Relaxed point defects in Te3S5Ga8 (R3m)

Each is one defect in a periodic cell, named by the atoms that it adds and removes. Nearby atoms may have rearranged, and its site needn't be the most stable one. Unless it was free, the lattice is the bulk crystal's, which may come from another functional.

One interstitial Ga atom (Ga33S20Te12, charge +3), loosely relaxed in r2SCAN+rVV10:
65
Lattice="-7.5417 -4.3542 8.1222 0 8.7085 8.1222 -7.5417 4.3542 -8.1222" pbc="T T T"
S -7.539 4.35 -7.667
Ga -9.42 3.298 -4.224
Ga -5.659 3.3 -4.224
Ga -7.536 6.515 -4.231
S -7.54 4.36 -3.209
Te -9.449 3.236 -0.013
Te -5.636 3.233 -0.013
Te -7.541 6.542 -0.042
Te -11.308 -0.015 0.055
Te -3.775 -0.016 0.054
Te -13.208 3.254 0.074
Te -1.875 3.252 0.077
Te -9.419 9.802 0.118
Te -5.665 9.801 0.119
S -7.539 -0.02 0.387
S -11.323 6.539 0.377
S -3.756 6.537 0.379
Ga -7.543 2.106 1.319
Ga -9.479 5.461 1.289
Ga -5.602 5.461 1.287
Ga -11.296 2.169 1.448
Ga -3.79 2.168 1.447
Ga -7.543 8.632 1.449
Ga -7.542 2.103 3.739
Ga -9.491 5.454 3.71
Ga -5.59 5.456 3.708
Ga -9.418 -1.062 3.937
Ga -5.659 -1.061 3.938
Ga -11.355 2.13 3.886
Ga -3.726 2.132 3.887
Ga -13.201 5.445 3.893
Ga -1.875 5.443 3.892
Ga -11.325 8.697 3.903
Ga -7.541 8.736 3.91
Ga -3.75 8.697 3.901
S -9.361 3.313 4.765
S -5.723 3.315 4.764
S -7.539 6.397 4.768
S -9.428 9.795 4.849
S -5.649 9.794 4.843
S -11.311 0.004 4.925
S -7.539 0.047 4.928
S -3.766 0.006 4.924
S -13.193 3.274 4.868
S -1.884 3.271 4.863
S -11.297 6.504 4.862
S -3.78 6.504 4.856
Ga -7.535 4.362 6.469
Te -7.539 2.244 8.336
Te -9.401 5.447 8.331
Te -5.68 5.445 8.338
Ga -7.54 -2.263 9.584
Ga -9.566 1.078 9.562
Ga -5.511 1.078 9.565
Ga -11.359 4.219 9.588
Ga -3.72 4.217 9.592
Ga -13.255 7.679 9.588
Ga -1.826 7.68 9.588
Ga -9.353 7.767 9.615
Ga -5.729 7.767 9.617
Ga -7.543 4.386 9.821
Ga -7.538 4.37 12.21
S -7.539 2.138 13.042
S -9.459 5.471 13.058
S -5.618 5.472 13.058

One interstitial Ga atom (Ga33S20Te12, charge -1), loosely relaxed in r2SCAN+rVV10:
65
Lattice="-7.5417 -4.3542 8.1222 0 8.7085 8.1222 -7.5417 4.3542 -8.1222" pbc="T T T"
S -7.567 4.344 -7.769
Ga -5.714 3.32 -4.27
Ga -7.581 6.616 -4.27
Ga -9.459 3.368 -4.248
S -7.562 4.38 -3.236
Te -7.666 6.599 -0.09
Te -11.336 0.01 0.044
Te -3.808 0.04 -0.023
Te -13.189 3.279 0.092
Te -9.46 3.281 0.061
Te -5.722 3.292 0.08
Te -1.908 3.365 0.142
Te -5.673 9.777 0.089
S -11.225 6.596 0.328
S -7.575 -0.005 0.447
S -3.865 6.523 0.476
Ga -7.589 2.102 1.434
Ga -9.484 5.512 1.42
Ga -5.814 5.603 1.374
Ga -11.319 2.164 1.467
Ga -3.831 2.152 1.477
Ga -7.579 8.688 1.452
Ga -3.315 4.859 2.152
Ga -13.248 5.487 3.82
Ga -5.667 5.481 3.824
Ga -9.448 -1.073 3.862
Ga -5.652 -1.031 3.859
Ga -11.32 2.185 3.881
Ga -7.586 2.184 3.86
Ga -3.807 2.254 3.889
Ga -9.446 5.51 3.872
Ga -11.322 8.706 3.855
Ga -7.582 8.693 3.882
Ga -3.822 8.725 3.912
Ga -1.88 5.558 4.1
S -13.19 3.303 4.817
S -9.449 3.301 4.837
S -5.732 3.307 4.828
S -9.455 9.857 4.796
S -5.716 9.852 4.831
S -11.34 0.004 4.861
S -7.565 0.011 4.864
S -3.807 0.029 4.904
S -1.92 3.233 4.938
S -11.302 6.564 4.878
S -7.61 6.563 4.908
S -3.918 6.615 4.991
Te -7.551 2.156 8.185
Te -9.456 5.392 8.23
Te -5.72 5.422 8.227
Te -1.911 5.529 8.232
Ga -5.479 1.243 9.486
Ga -3.788 4.295 9.546
Ga -9.403 7.631 9.549
Ga -13.301 7.663 9.534
Ga -5.717 7.676 9.54
Ga -7.557 -2.307 9.552
Ga -11.348 4.236 9.609
Ga -7.589 4.281 9.636
Ga -1.871 7.759 9.555
Ga -8.022 0.439 10.242
Ga -7.546 4.381 12.054
S -9.459 5.479 13.003
S -5.645 5.5 12.955
S -7.429 2.283 13.147

One interstitial Ga atom (Ga33S20Te12, charge -3), relaxed in r2SCAN+rVV10:
65
Lattice="-7.5417 -4.3542 8.1222 0 8.7085 8.1222 -7.5417 4.3542 -8.1222" pbc="T T T"
S -7.604 4.388 -7.624
Ga -5.61 3.26 -4.349
Ga -7.483 6.628 -4.34
Ga -9.346 3.396 -4.047
S -7.328 4.438 -3.345
S -10.47 4.3 -2.349
Te -11.37 0.046 -0.079
Te -13.107 3.323 -0.004
Te -5.68 9.769 0.015
Te -3.819 -0.007 0.06
Te -5.608 3.242 0.079
Te -7.56 6.531 0.061
Te -9.375 9.89 0.196
Te -9.304 3.239 0.338
S -7.614 0.097 0.416
S -3.81 6.49 0.454
S -11.302 6.598 0.458
Ga -3.512 2.235 1.323
Ga -11.327 2.133 1.446
Ga -9.494 5.552 1.533
Ga -7.51 8.68 1.506
Ga -7.375 2.103 1.64
Ga -5.663 5.45 1.552
Ga -3.556 2.936 3.61
Ga -9.556 -1.042 3.76
Ga -5.888 -0.901 3.837
Ga -11.396 2.203 3.84
Ga -5.073 4.824 3.822
Ga -13.183 5.54 3.828
Ga -1.773 5.52 3.842
Ga -3.787 8.663 3.82
Ga -7.578 8.638 3.91
Ga -11.341 8.835 3.874
Ga -7.621 2.294 4.028
Ga -9.429 5.617 3.958
Ga -4.423 0.91 4.448
S -11.372 0.007 4.822
S -7.827 0.013 4.823
S -9.625 3.336 4.8
S -13.19 3.354 4.814
S -3.66 6.543 4.836
S -9.402 9.836 4.818
S -5.644 9.805 4.794
S -1.625 3.429 4.872
S -11.399 6.658 4.864
S -7.715 6.68 5.004
S -6.339 3.577 5.342
Te -9.299 -0.992 7.915
Te -9.427 5.445 8.128
Te -5.627 5.486 8.072
Te -7.568 2.205 8.169
Ga -7.528 -2.144 9.469
Ga -9.501 1.083 9.54
Ga -5.6 1.166 9.527
Ga -11.309 4.256 9.517
Ga -7.495 4.407 9.5
Ga -5.86 7.633 9.546
Ga -13.266 7.658 9.479
Ga -9.438 7.696 9.462
Ga -3.794 4.36 9.568
Ga -1.921 7.765 9.733
Ga -7.493 4.479 11.918
S -7.471 2.329 12.92
S -9.451 5.48 12.861
S -5.697 5.592 12.946

One interstitial Ga atom (Ga33S20Te12, charge +2, atomic moments summing to 0.7 μB), relaxed in r2SCAN+rVV10:
65
Lattice="-7.5417 -4.3542 8.1222 0 8.7085 8.1222 -7.5417 4.3542 -8.1222" pbc="T T T"
S -7.54 4.355 -7.675
Ga -9.419 3.281 -4.236
Ga -5.661 3.282 -4.235
Ga -7.538 6.513 -4.237
S -7.54 4.352 -3.222
Te -9.447 3.245 0.004
Te -5.635 3.243 0.001
Te -7.542 6.554 -0.015
Te -11.315 -0.005 0.051
Te -3.766 -0.005 0.052
Te -13.197 3.257 0.063
Te -1.886 3.255 0.065
Te -9.425 9.796 0.084
Te -5.657 9.796 0.086
S -7.54 -0.017 0.408
S -11.331 6.54 0.387
S -3.749 6.54 0.386
Ga -7.541 2.109 1.345
Ga -9.488 5.471 1.316
Ga -5.593 5.471 1.313
Ga -11.303 2.171 1.449
Ga -3.782 2.171 1.448
Ga -7.542 8.674 1.449
Ga -9.486 5.459 3.738
Ga -5.593 5.461 3.735
Ga -7.541 2.109 3.766
Ga -9.419 -1.061 3.93
Ga -5.656 -1.061 3.93
Ga -11.362 2.138 3.88
Ga -3.718 2.139 3.88
Ga -13.184 5.439 3.904
Ga -1.892 5.44 3.903
Ga -11.308 8.692 3.906
Ga -3.768 8.693 3.904
Ga -7.541 8.752 3.884
S -9.389 3.294 4.771
S -5.693 3.296 4.77
S -7.538 6.458 4.757
S -11.318 0.002 4.907
S -7.538 0.036 4.926
S -3.76 0.005 4.908
S -13.199 3.263 4.877
S -1.88 3.263 4.873
S -11.289 6.512 4.888
S -3.789 6.512 4.885
S -9.423 9.799 4.868
S -5.656 9.797 4.864
Ga -7.536 4.358 6.447
Te -7.54 2.194 8.324
Te -9.416 5.451 8.328
Te -5.666 5.452 8.333
Ga -7.54 -2.256 9.577
Ga -9.562 1.076 9.586
Ga -5.517 1.076 9.588
Ga -11.368 4.229 9.594
Ga -3.712 4.228 9.596
Ga -13.259 7.665 9.576
Ga -1.822 7.663 9.575
Ga -9.364 7.753 9.613
Ga -5.717 7.754 9.614
Ga -7.543 4.358 9.777
Ga -7.54 4.358 12.166
S -7.538 2.138 13.031
S -9.457 5.466 13.035
S -5.622 5.465 13.034

One interstitial Ga atom (Ga33S20Te12, charge -2, atomic moments summing to 0.6 μB), loosely relaxed in r2SCAN+rVV10:
65
Lattice="-7.5417 -4.3542 8.1222 0 8.7085 8.1222 -7.5417 4.3542 -8.1222" pbc="T T T"
S -7.614 4.383 -7.605
Ga -5.635 3.268 -4.291
Ga -7.427 6.617 -4.281
Ga -9.379 3.441 -4.015
S -7.352 4.434 -3.264
S -10.576 4.536 -2.467
Te -11.416 0.042 -0.049
Te -13.144 3.324 0.018
Te -5.647 3.233 0.116
Te -7.584 6.547 0.063
Te -5.688 9.768 0.06
Te -9.375 3.254 0.193
Te -9.39 9.889 0.211
S -7.667 0.06 0.307
S -3.805 6.497 0.475
S -11.314 6.589 0.463
Ga -3.632 2.14 1.349
Ga -11.332 2.152 1.448
Ga -7.506 2.054 1.543
Ga -9.513 5.512 1.502
Ga -5.677 5.473 1.508
Ga -7.532 8.676 1.545
Ga -3.406 3.139 3.523
Ga -5.956 -0.869 3.704
Ga -9.572 -1.067 3.756
Ga -5.038 4.934 3.77
Ga -11.358 2.214 3.856
Ga -13.143 5.554 3.865
Ga -9.398 5.581 3.928
Ga -1.708 5.624 3.893
Ga -3.778 8.698 3.852
Ga -11.313 8.866 3.876
Ga -7.699 2.17 3.952
Ga -7.561 8.626 3.96
Ga -4.56 1.059 4.269
S -11.365 0.016 4.835
S -7.843 -0.032 4.843
S -9.553 3.321 4.839
S -5.644 9.804 4.845
S -13.139 3.36 4.861
S -1.568 3.483 4.896
S -3.653 6.581 4.883
S -11.336 6.667 4.862
S -9.395 9.856 4.868
S -7.618 6.573 4.96
S -5.998 3.115 5.141
Te -5.642 5.397 8.01
Te -9.342 -1.015 8.053
Te -9.448 5.427 8.137
Te -7.566 2.203 8.181
Te -3.823 8.635 8.191
Ga -5.935 7.571 9.428
Ga -9.464 7.684 9.447
Ga -7.512 -2.175 9.529
Ga -7.512 4.407 9.523
Ga -13.294 7.651 9.532
Ga -9.5 1.123 9.594
Ga -5.602 1.164 9.559
Ga -11.321 4.266 9.551
Ga -3.807 4.348 9.571
Ga -1.904 7.744 9.765
Ga -7.449 4.525 11.945
S -9.437 5.488 12.892
S -5.65 5.675 12.937
S -7.406 2.388 12.987

One interstitial Te atom (Ga32S20Te13, charge +2), loosely relaxed in r2SCAN+rVV10:
65
Lattice="-7.5417 -4.3542 8.1222 0 8.7085 8.1222 -7.5417 4.3542 -8.1222" pbc="T T T"
S -7.534 4.335 -7.754
Ga -7.686 6.438 -4.374
Ga -9.422 3.264 -4.277
Ga -5.665 3.267 -4.26
S -7.539 4.36 -3.264
Te -9.377 3.297 -0.058
Te -1.936 3.296 -0.003
Te -3.761 0.009 0.054
Te -5.637 3.296 0.081
Te -7.421 6.555 0.089
Te -9.42 9.763 0.072
Te -5.667 9.787 0.186
S -7.527 -0.025 0.397
S -11.267 6.546 0.385
S -3.775 6.532 1.052
Ga -11.284 2.138 1.22
Ga -7.549 2.08 1.372
Ga -9.522 5.426 1.407
Ga -3.76 2.171 1.473
Ga -7.579 8.697 1.544
Ga -5.727 5.334 1.682
Ga -11.195 2.08 3.602
Ga -9.361 -1.149 3.806
Ga -5.647 -1.109 3.841
Ga -7.492 2.124 3.818
Ga -13.189 5.573 3.765
Ga -3.774 2.151 3.904
Ga -9.413 5.453 3.872
Ga -11.31 8.701 3.861
Ga -1.827 5.401 3.966
Ga -7.545 8.692 3.973
Ga -5.704 5.386 4.082
Ga -3.75 8.762 4.073
S -13.212 3.239 4.454
S -11.251 -0.013 4.723
S -9.429 3.212 4.726
S -7.528 -0.024 4.825
S -3.767 -0.03 4.847
S -11.308 6.508 4.849
S -5.665 3.172 4.939
S -1.878 3.21 4.906
S -3.746 6.505 4.901
S -9.442 9.807 4.859
S -5.689 9.844 4.947
S -7.599 6.521 4.981
Te -12.139 2.599 6.769
Te -5.672 -1.077 8.115
Te -7.564 2.192 8.142
Te -11.297 8.637 8.055
Te -9.477 5.362 8.164
Te -5.686 5.419 8.191
Ga -7.59 -2.264 9.442
Ga -5.58 1.142 9.46
Ga -9.355 7.616 9.481
Ga -5.702 7.643 9.535
Ga -1.803 7.646 9.53
Ga -13.237 7.742 9.545
Ga -7.571 4.329 9.609
Ga -3.786 4.274 9.555
Ga -9.306 1.006 9.657
Ga -11.296 4.47 9.798
Ga -7.545 4.345 12.038
S -7.488 2.171 13.037
S -5.644 5.434 12.971
S -9.366 5.472 13.084

One interstitial Te atom (Ga32S20Te13, charge +4), loosely relaxed in r2SCAN+rVV10:
65
Lattice="-7.5417 -4.3542 8.1222 0 8.7085 8.1222 -7.5417 4.3542 -8.1222" pbc="T T T"
S -7.539 4.325 -7.684
Ga -9.394 3.251 -4.236
Ga -5.684 3.253 -4.236
Ga -7.539 6.463 -4.235
S -7.54 4.324 -3.194
Te -9.461 3.24 -0.063
Te -5.624 3.239 -0.062
Te -7.542 6.55 -0.04
Te -11.319 -0.029 0.061
Te -3.764 -0.028 0.063
Te -13.208 3.228 0.052
Te -1.875 3.229 0.055
Te -9.421 9.773 0.074
Te -5.662 9.77 0.073
S -7.54 -0.005 0.34
S -11.327 6.515 0.318
S -3.754 6.516 0.317
Ga -7.543 2.133 1.263
Ga -9.476 5.452 1.264
Ga -5.606 5.453 1.262
Ga -11.277 2.177 1.426
Ga -3.809 2.178 1.428
Ga -7.543 8.644 1.455
Ga -7.54 2.071 3.682
Ga -9.498 5.456 3.688
Ga -5.58 5.458 3.687
Ga -9.413 -1.091 3.939
Ga -5.667 -1.092 3.942
Ga -11.41 2.087 3.867
Ga -3.672 2.088 3.869
Ga -13.164 5.406 3.929
Ga -1.917 5.405 3.93
Ga -11.304 8.659 3.925
Ga -3.777 8.659 3.926
Ga -7.542 8.772 3.881
S -9.402 3.25 4.688
S -5.68 3.253 4.689
S -7.539 6.452 4.699
S -11.318 -0.034 4.881
S -7.54 0.035 4.907
S -3.76 -0.034 4.881
S -13.204 3.226 4.876
S -1.877 3.224 4.876
S -11.267 6.483 4.903
S -3.812 6.483 4.905
S -9.43 9.773 4.873
S -5.653 9.773 4.87
Te -7.542 4.258 6.581
Te -9.459 5.471 8.342
Te -5.623 5.473 8.341
Te -7.542 2.138 8.47
Ga -7.542 -2.296 9.585
Ga -9.692 1.004 9.617
Ga -5.392 1.002 9.617
Ga -11.437 4.14 9.607
Ga -3.647 4.14 9.605
Ga -13.27 7.628 9.582
Ga -1.811 7.632 9.583
Ga -9.329 7.832 9.622
Ga -5.754 7.831 9.625
Ga -7.542 4.401 9.866
Ga -7.539 4.351 12.252
S -7.541 2.109 13.006
S -9.476 5.45 13.046
S -5.603 5.45 13.048

One interstitial Te atom (Ga32S20Te13, charge -2), loosely relaxed in r2SCAN+rVV10:
65
Lattice="-7.5417 -4.3542 8.1222 0 8.7085 8.1222 -7.5417 4.3542 -8.1222" pbc="T T T"
S -7.521 4.264 -7.601
Ga -7.54 6.46 -4.192
Ga -9.415 3.255 -4.136
Ga -5.723 3.282 -4.087
S -7.601 4.39 -3.093
Te -5.78 9.871 -0.101
Te -13.185 3.211 0.121
Te -9.416 3.219 0.125
Te -5.657 3.152 0.147
S -3.761 6.182 0.056
Te -11.3 -0.018 0.21
Te -3.769 -0.036 0.191
Te -1.868 3.168 0.162
Te -7.49 6.551 0.199
Te -9.378 9.725 0.268
S -7.55 -0.098 0.515
S -11.299 6.494 0.474
Ga -7.557 1.995 1.511
Ga -9.471 5.443 1.484
Ga -5.512 5.398 1.491
Ga -3.766 2.139 1.588
Ga -11.298 2.181 1.56
Ga -7.397 8.727 1.611
S -4.015 7.88 2.841
Ga -3.813 10.001 3.507
Ga -7.529 2.081 3.938
Ga -13.168 5.427 3.906
Ga -9.417 5.435 3.907
Ga -5.588 5.382 3.948
Ga -1.933 5.406 3.944
Ga -9.391 -1.122 4.031
Ga -5.66 -1.095 3.989
Ga -11.298 2.187 3.974
Ga -3.773 2.162 4.001
Ga -11.308 8.669 3.954
Ga -7.408 8.769 4.02
S -7.536 6.507 4.835
S -11.313 0.045 4.934
S -5.719 3.154 4.93
S -1.814 3.184 4.898
S -13.2 3.256 4.913
S -9.398 3.258 4.915
S -11.296 6.487 4.941
S -9.438 9.761 4.918
S -7.498 -0.004 5.024
S -3.763 -0.027 4.962
S -5.791 9.953 5.164
Te -3.761 6.185 5.562
Te -9.336 5.464 8.116
Te -7.557 2.181 8.306
Te -5.708 5.373 8.384
Ga -11.365 4.034 8.838
Ga -7.507 -2.352 9.631
Ga -9.557 1.074 9.606
Ga -5.581 1.08 9.603
Ga -3.771 4.212 9.663
Ga -13.192 7.546 9.727
Ga -9.411 7.56 9.731
Ga -5.724 7.628 9.681
Ga -1.807 7.63 9.681
Ga -7.646 4.337 9.75
Ga -7.635 4.386 12.157
S -7.513 2.129 12.967
S -5.641 5.407 13.046
S -9.314 5.526 13.248

One interstitial Te atom (Ga32S20Te13, charge -4), loosely relaxed in r2SCAN+rVV10:
65
Lattice="-7.5417 -4.3542 8.1222 0 8.7085 8.1222 -7.5417 4.3542 -8.1222" pbc="T T T"
S -7.471 4.347 -7.564
Ga -5.576 3.169 -4.228
Ga -9.389 3.29 -4.191
Ga -7.52 6.572 -4.202
S -7.449 4.36 -3.303
Te -9.331 3.024 -0.755
Te -11.243 -0.018 0.044
Te -7.441 6.519 -0.011
Te -3.766 -0.005 0.122
Te -5.631 9.712 0.119
S -11.392 6.55 0.239
Te -9.35 9.765 0.191
Te -5.783 3.133 0.333
Te -12.786 3.118 0.413
S -7.585 -0.052 0.528
Ga -9.565 5.139 0.595
S -3.787 6.436 0.568
Ga -3.735 2.182 1.514
Ga -8.202 2.018 1.607
Ga -5.653 5.389 1.554
Ga -7.511 8.572 1.56
Ga -10.753 1.913 1.891
S -9.744 4.483 2.708
Ga -9.464 6.639 3.381
Ga -5.693 -1.136 3.882
Ga -3.747 2.192 3.921
Ga -1.866 5.41 3.935
Ga -11.413 8.678 3.933
Ga -3.74 8.66 3.934
Ga -9.447 -1.091 3.957
Ga -7.63 2.151 4.001
Ga -13.046 5.47 4.012
Ga -5.695 5.451 3.979
Ga -7.442 8.631 3.955
Ga -11.441 1.987 4.202
S -9.416 9.76 4.729
S -3.793 -0.011 4.845
S -7.497 -0.145 4.931
S -1.874 3.244 4.95
S -5.578 3.262 4.906
S -3.724 6.496 4.924
S -5.591 9.744 4.944
S -13.339 3.332 5.022
S -7.442 6.572 5.028
S -11.354 -0.316 5.1
S -11.391 6.671 5.098
Te -9.495 2.887 5.668
Te -9.337 -1.134 8.214
Te -5.598 5.389 8.211
Te -9.364 5.357 8.306
Te -7.41 2.039 8.35
Ga -7.391 -2.22 9.636
Ga -9.46 1.056 9.627
Ga -3.668 4.142 9.647
Ga -11.288 4.213 9.629
Ga -7.438 4.275 9.636
Ga -13.134 7.607 9.59
Ga -9.391 7.594 9.644
Ga -5.746 7.605 9.585
Ga -1.795 7.67 9.63
Ga -5.407 1.06 9.72
Ga -7.511 4.325 12.051
S -7.537 2.156 13.016
S -9.394 5.374 13.012
S -5.702 5.466 13.078

One interstitial Te atom (Ga32S20Te13, charge +1, atomic moments summing to 0.6 μB), loosely relaxed in r2SCAN+rVV10:
65
Lattice="-7.5417 -4.3542 8.1222 0 8.7085 8.1222 -7.5417 4.3542 -8.1222" pbc="T T T"
S -7.548 4.328 -7.745
Ga -7.667 6.442 -4.356
Ga -9.423 3.259 -4.272
Ga -5.672 3.263 -4.264
S -7.544 4.358 -3.255
Te -13.204 3.264 0.028
Te -9.382 3.283 -0.035
Te -1.919 3.289 0.015
Te -3.768 0.01 0.051
Te -5.63 3.299 0.057
Te -7.54 6.532 0.141
Te -9.412 9.77 0.077
Te -5.669 9.783 0.16
S -7.523 -0.022 0.373
S -11.295 6.544 0.38
S -3.783 6.541 1.037
Ga -11.262 2.127 1.255
Ga -7.526 2.081 1.366
Ga -9.541 5.44 1.431
Ga -3.769 2.177 1.464
Ga -7.566 8.698 1.546
Ga -5.757 5.35 1.64
Ga -11.162 2.068 3.637
Ga -9.353 -1.144 3.799
Ga -5.653 -1.097 3.84
Ga -7.47 2.127 3.799
Ga -13.189 5.576 3.769
Ga -3.775 2.16 3.892
Ga -9.437 5.448 3.863
Ga -11.31 8.691 3.861
Ga -5.709 5.391 4.042
Ga -1.835 5.401 3.963
Ga -7.547 8.689 3.964
Ga -3.762 8.762 4.05
S -13.189 3.246 4.45
S -11.25 -0.044 4.731
S -9.377 3.215 4.725
S -7.524 -0.019 4.836
S -3.768 -0.022 4.844
S -5.653 3.187 4.933
S -1.879 3.211 4.906
S -11.325 6.514 4.873
S -3.754 6.509 4.891
S -9.448 9.802 4.864
S -5.69 9.838 4.949
S -7.597 6.516 4.968
Te -12.061 2.603 6.752
Te -7.575 2.186 8.143
Te -11.307 8.641 8.075
Te -9.454 5.379 8.174
Te -5.673 5.422 8.192
Ga -7.579 -2.276 9.464
Ga -5.588 1.153 9.467
Ga -9.344 7.628 9.484
Ga -5.71 7.647 9.534
Ga -1.822 7.644 9.538
Ga -7.558 4.334 9.6
Ga -3.775 4.27 9.553
Ga -13.259 7.709 9.551
Ga -9.319 1.018 9.66
Ga -11.295 4.483 9.773
Ga -7.541 4.34 12.028
S -7.498 2.171 13.039
S -5.646 5.439 12.963
S -9.368 5.464 13.064

One interstitial Te atom (Ga32S20Te13, charge +3, atomic moments summing to 0.6 μB), loosely relaxed in r2SCAN+rVV10:
65
Lattice="-7.5417 -4.3542 8.1222 0 8.7085 8.1222 -7.5417 4.3542 -8.1222" pbc="T T T"
S -7.542 4.335 -7.689
Ga -9.416 3.253 -4.256
Ga -5.669 3.253 -4.253
Ga -7.542 6.469 -4.22
S -7.543 4.312 -3.225
Te -9.454 3.247 -0.055
Te -5.626 3.25 -0.063
Te -7.541 6.578 -0.058
Te -11.298 -0.031 0.061
Te -3.788 -0.031 0.06
Te -13.2 3.23 0.079
Te -1.878 3.231 0.075
S -7.541 -0.042 0.315
S -11.352 6.498 0.362
S -3.734 6.503 0.361
Ga -7.538 2.095 1.231
Ga -9.467 5.473 1.26
Ga -5.616 5.473 1.258
Ga -11.266 2.167 1.424
Ga -3.816 2.17 1.415
Ga -7.541 8.731 1.379
Ga -12.932 5.316 1.585
Ga -2.157 5.318 1.583
Ga -7.538 2.062 3.647
Ga -9.451 5.55 3.678
Ga -5.626 5.551 3.677
Ga -7.54 8.826 3.788
Ga -9.405 -1.111 3.913
Ga -5.674 -1.114 3.914
Ga -11.401 2.095 3.859
Ga -3.685 2.104 3.854
Ga -11.306 8.676 3.93
Ga -3.778 8.679 3.929
Ga -13.134 5.386 3.998
Ga -1.945 5.387 3.996
S -9.376 3.301 4.637
S -5.705 3.305 4.638
S -7.539 6.613 4.645
S -9.424 9.793 4.85
S -11.299 -0.031 4.859
S -7.538 0.034 4.885
S -3.781 -0.025 4.853
S -13.19 3.191 4.917
S -1.892 3.192 4.915
S -11.234 6.511 4.927
S -3.843 6.513 4.925
S -5.658 9.794 4.854
Te -7.547 4.159 6.497
Te -13.162 5.441 8.142
Te -1.923 5.438 8.146
Te -9.406 5.387 8.369
Te -5.664 5.388 8.352
Te -7.543 2.033 8.703
Ga -7.541 -2.287 9.594
Ga -3.654 4.149 9.609
Ga -11.432 4.156 9.608
Ga -13.265 7.633 9.561
Ga -1.821 7.634 9.559
Ga -9.324 7.763 9.588
Ga -5.763 7.756 9.587
Ga -7.531 4.343 9.904
Ga -7.541 4.347 12.275
S -7.54 2.094 13.047
S -9.479 5.458 13.077
S -5.602 5.456 13.079

One interstitial Te atom (Ga32S20Te13, charge -1, atomic moments summing to 0.6 μB), loosely relaxed in r2SCAN+rVV10:
65
Lattice="-7.5417 -4.3542 8.1222 0 8.7085 8.1222 -7.5417 4.3542 -8.1222" pbc="T T T"
S -7.524 4.29 -7.589
Ga -7.532 6.469 -4.188
Ga -9.415 3.247 -4.142
Ga -5.686 3.278 -4.142
S -7.549 4.361 -3.14
Te -5.794 9.867 -0.117
Te -13.191 3.225 0.108
Te -9.42 3.234 0.111
S -3.766 6.214 0.062
Te -11.306 0.004 0.179
Te -3.771 -0.014 0.21
Te -5.653 3.174 0.16
Te -1.879 3.175 0.159
Te -7.497 6.54 0.196
Te -9.37 9.721 0.268
S -7.556 -0.067 0.537
S -11.303 6.501 0.483
Ga -7.563 2.045 1.518
Ga -11.303 2.195 1.541
Ga -9.479 5.445 1.49
Ga -5.512 5.424 1.502
Ga -3.767 2.156 1.602
Ga -7.394 8.714 1.597
S -3.889 7.891 2.776
Ga -7.545 2.109 3.938
Ga -13.17 5.42 3.904
Ga -9.441 5.425 3.913
Ga -3.782 9.725 3.933
Ga -9.391 -1.082 3.988
Ga -5.666 -1.109 3.984
Ga -3.769 2.144 4.011
Ga -11.302 2.196 3.955
Ga -5.603 5.366 3.967
Ga -1.935 5.376 3.955
Ga -11.308 8.655 3.966
Ga -7.447 8.718 4.005
S -7.552 6.489 4.85
S -11.308 0.035 4.916
S -5.718 3.15 4.938
S -1.816 3.162 4.926
S -13.194 3.254 4.919
S -9.416 3.257 4.926
S -9.421 9.756 4.926
S -7.531 -0.001 4.991
S -3.768 -0.048 4.969
S -11.309 6.484 4.954
S -5.788 9.943 5.172
Te -3.764 6.226 5.549
Te -9.3 5.498 8.05
Te -7.567 2.174 8.304
Te -5.714 5.369 8.391
Ga -11.327 4.095 8.771
Ga -7.511 -2.308 9.638
Ga -9.562 1.077 9.611
Ga -5.586 1.086 9.603
Ga -3.77 4.215 9.674
Ga -7.673 4.338 9.721
Ga -13.223 7.569 9.657
Ga -9.4 7.578 9.67
Ga -5.727 7.626 9.682
Ga -1.812 7.626 9.679
Ga -7.623 4.349 12.127
S -7.52 2.126 12.965
S -5.662 5.396 13.047
S -9.306 5.563 13.274

One interstitial Te atom (Ga32S20Te13, charge -3, atomic moments summing to 0.6 μB), loosely relaxed in r2SCAN+rVV10:
65
Lattice="-7.5417 -4.3542 8.1222 0 8.7085 8.1222 -7.5417 4.3542 -8.1222" pbc="T T T"
S -7.496 4.325 -7.618
Ga -5.63 3.17 -4.211
Ga -9.413 3.272 -4.229
Ga -7.557 6.521 -4.208
S -7.517 4.327 -3.246
Te -9.373 2.956 -0.572
Te -7.401 6.557 -0.077
Te -11.276 -0.045 0.098
Te -3.781 -0.018 0.106
Te -1.842 3.226 0.084
Te -5.648 9.706 0.128
S -11.373 6.53 0.248
Te -9.362 9.747 0.177
Te -5.747 3.184 0.325
Te -12.929 3.139 0.362
S -7.554 -0.072 0.522
Ga -9.501 5.211 0.614
S -3.779 6.459 0.577
Ga -3.732 2.144 1.524
Ga -7.902 2.037 1.583
Ga -5.659 5.455 1.568
Ga -7.541 8.561 1.582
Ga -10.814 2.056 1.702
S -9.532 4.511 2.712
Ga -9.425 6.656 3.415
Ga -5.67 -1.172 3.908
Ga -3.751 2.161 3.933
Ga -1.872 5.401 3.942
Ga -11.393 8.656 3.939
Ga -9.426 -1.103 3.971
Ga -7.633 2.089 4.031
Ga -13.062 5.469 3.989
Ga -5.723 5.474 3.996
Ga -7.439 8.653 3.983
Ga -3.749 8.667 3.953
Ga -11.346 2.019 4.089
S -9.423 9.775 4.747
S -3.777 -0.036 4.876
S -5.612 3.241 4.867
S -1.883 3.225 4.949
S -13.296 3.272 4.907
S -3.732 6.49 4.93
S -11.368 -0.231 5.012
S -7.477 -0.155 4.956
S -5.587 9.77 4.975
S -11.388 6.635 5.086
S -7.439 6.605 5.077
Te -9.488 2.91 5.632
Te -5.614 5.366 8.217
Te -9.373 5.377 8.322
Te -7.441 2.067 8.353
Ga -7.473 -2.271 9.623
Ga -9.469 1.053 9.636
Ga -3.681 4.145 9.648
Ga -11.296 4.234 9.647
Ga -13.198 7.588 9.606
Ga -5.723 7.573 9.602
Ga -1.806 7.654 9.597
Ga -5.433 1.076 9.698
Ga -7.462 4.29 9.661
Ga -9.373 7.614 9.666
Ga -7.517 4.324 12.075
S -7.536 2.139 13.02
S -9.404 5.383 13.041
S -5.692 5.436 13.098
